Relaxed structures: β-Al0.75In0.25GaO3/β-Al1.25In0.5Ga0.25O3 on β-Al1.25In0.5Ga0.25O3(010)

Each layer is strained to the substrate's lattice, and an alloy is one ordered cell. In a superlattice, the layers' middles were held while the interfaces relaxed.

Bulk beta-Al0.75In0.25GaO3, strained in its (010) plane (Al0.75In0.25GaO3), relaxed in r2SCAN:
{"group": "Pm", "cell": {"a": 5.796, "b": 3.014, "c": 12.339, "beta": 102.99}, "sites": [["Al", "1a", 0.3292, 0, 0.6661], ["Al", "1b", 0.2968, 0.5, 0.1491], ["Al", "1b", 0.6791, 0.5, 0.8405], ["Ga", "1a", 0.1967, 0, 0.9063], ["Ga", "1a", 0.7833, 0, 0.0813], ["Ga", "1b", 0.2175, 0.5, 0.4208], ["Ga", "1b", 0.814, 0.5, 0.6065], ["In", "1a", 0.6809, 0, 0.3415], ["O", "1a", 0.1004, 0, 0.15], ["O", "1a", 0.2764, 0, 0.5089], ["O", "1a", 0.4377, 0, 0.8258], ["O", "1a", 0.54, 0, 0.1595], ["O", "1a", 0.7608, 0, 0.5194], ["O", "1a", 0.8797, 0, 0.8348], ["O", "1b", 0.132, 0.5, 0.6695], ["O", "1b", 0.2473, 0.5, 0.9935], ["O", "1b", 0.4065, 0.5, 0.3166], ["O", "1b", 0.5674, 0.5, 0.6818], ["O", "1b", 0.7329, 0.5, 0.9935], ["O", "1b", 0.9212, 0.5, 0.3347]]}

A superlattice of the two layers (28 Al, 17 Ga, 11 In and 84 O atoms), relaxed in r2SCAN:
140
Lattice="5.796 0 0 -2.7729 12.0234 0 0 0 21.2781" pbc="T T T"
O 2.938 6.235 0.038
In 0.034 7.973 0.049
O 0.263 10.134 -0.001
Al 1.311 1.771 1.492
O 1.484 3.76 1.502
O 4.372 3.968 1.484
Ga 0.075 4.963 1.496
Al 1.65 10.189 1.495
O -1.317 11.939 1.452
O 1.51 12.01 1.5
Ga 3.004 7.243 1.582
O 1.455 8.253 1.637
O -1.194 8.083 1.723
Ga 4.325 0.989 3.027
O 0.177 1.808 3.009
O 2.685 1.899 3.024
In 2.997 4.063 3.018
O 0.177 6.091 2.972
O 0.255 9.958 3.036
O 2.785 10.099 3.02
Ga -1.359 10.921 2.994
O 2.929 6.186 3.062
Al 0.07 8.031 3.078
Al 1.307 1.793 4.521
O 1.478 3.807 4.521
O 4.411 4.024 4.521
Ga 0.094 5.059 4.521
Ga 3.036 7.292 4.521
O -1.091 8.049 4.521
O 1.398 8.197 4.521
Al 1.605 10.106 4.521
O -1.322 11.946 4.521
O 1.493 11.946 4.521
Ga 4.314 0.977 6.028
O 0.166 1.803 6.028
O 2.688 1.917 6.028
In 3 4.106 6.028
O 0.191 6.119 6.028
O 2.97 6.245 6.028
Al 0.061 8.009 6.028
O 0.247 9.929 6.028
O 2.784 10.037 6.028
Ga -1.373 10.897 6.028
Al 1.305 1.792 7.533
O 1.477 3.806 7.537
O 4.416 4.034 7.536
Ga 3.041 7.282 7.526
O -1.08 8.021 7.511
O 1.405 8.199 7.537
Al 1.605 10.136 7.548
O -1.319 11.954 7.535
O 1.491 11.97 7.543
Ga 0.1 5.074 7.57
In 3.001 4.067 9.047
O 2.927 6.192 8.996
Al 0.078 8.023 8.982
O 0.254 9.967 9.021
Ga 4.327 0.986 9.062
O 0.181 1.802 9.058
O 2.69 1.909 9.052
O 2.778 10.132 9.05
Ga -1.357 10.935 9.068
O 0.183 6.053 9.156
O -1.189 8.088 10.337
O 1.462 8.262 10.426
Ga 3.01 7.241 10.485
O 4.289 0.02 10.624
Al 1.31 1.776 10.582
O 1.448 3.787 10.565
O 4.402 4.058 10.566
Al 0.09 4.949 10.572
Al 1.65 10.205 10.583
O -1.307 11.942 10.615
O 2.925 6.238 12.036
In 0.049 7.947 12.017
Al 4.331 1.001 12.101
O 0.147 1.772 12.095
O 2.743 1.891 12.074
In 2.977 4.068 12.077
O 0.171 5.795 12.136
O 0.265 10.127 12.072
O 2.852 10.19 12.087
Al -1.338 10.987 12.105
O 4.305 0.092 13.618
Al 1.302 1.751 13.614
O 1.448 3.722 13.615
O 4.354 3.996 13.617
Al 0.063 4.842 13.63
Ga 2.98 7.186 13.607
O -1.282 8.112 13.597
O 1.53 8.322 13.596
Al 1.69 10.266 13.626
O -1.3 11.922 13.613
Al 4.338 0.999 15.147
O 0.159 1.757 15.147
O 2.737 1.861 15.147
In 2.962 4.015 15.147
O 0.141 5.769 15.147
O 2.864 6.169 15.147
In 0.09 7.971 15.147
O 0.283 10.167 15.147
O 2.852 10.274 15.147
Al -1.321 11.021 15.147
O 4.308 0.109 16.68
Al 1.302 1.742 16.68
O 1.439 3.718 16.68
O 4.353 3.993 16.68
Al 0.059 4.843 16.68
Ga 2.986 7.171 16.68
O -1.284 8.102 16.68
O 1.556 8.333 16.68
Al 1.699 10.295 16.68
O -1.294 11.924 16.68
Al 4.34 1.008 18.196
O 0.158 1.765 18.205
O 2.737 1.863 18.213
In 2.961 4.028 18.201
O 0.138 5.78 18.182
O 2.871 6.184 18.227
In 0.079 7.964 18.221
O 0.285 10.154 18.195
O 2.861 10.243 18.195
Al -1.318 11.003 18.199
O 4.307 0.05 19.678
Al 1.318 1.749 19.722
O 1.446 3.737 19.715
O 4.357 3.991 19.726
Al 0.06 4.842 19.692
Al 1.7 10.249 19.716
O -1.306 11.914 19.728
Ga 2.977 7.198 19.757
O -1.301 8.149 19.754
O 1.525 8.324 19.758
O 0.174 5.843 21.144
Ga 4.327 1.005 21.247
O 0.187 1.806 21.246
In 2.963 4.073 21.249
Al -1.342 10.988 21.239
O 2.685 1.903 21.251
O 2.849 10.187 21.263
